Relaxed crystal structures

Mn3CoSi4 (R3), relaxed in OFR2:
{"group": "R3", "cell": {"a": 6.287, "c": 7.731}, "sites": [["Mn", "9b", 0.0149, 0.7615, 0], ["Co", "3a", 0, 0, 0.5191], ["Si", "3a", 0, 0, 0.2294], ["Si", "9b", 0.1032, 0.3913, 0.4291]]}

LuMn6Sn4Ge2 (P6/mmm), relaxed in r2SCAN:
{"group": "P6/mmm", "cell": {"a": 5.5, "c": 8.733}, "sites": [["Lu", "1a", 0, 0, 0], ["Mn", "6i", 0.5, 0, 0.2301], ["Sn", "2d", "1/3", "2/3", 0.5], ["Sn", "2e", 0, 0, 0.3351], ["Ge", "2c", "1/3", "2/3", 0]]}
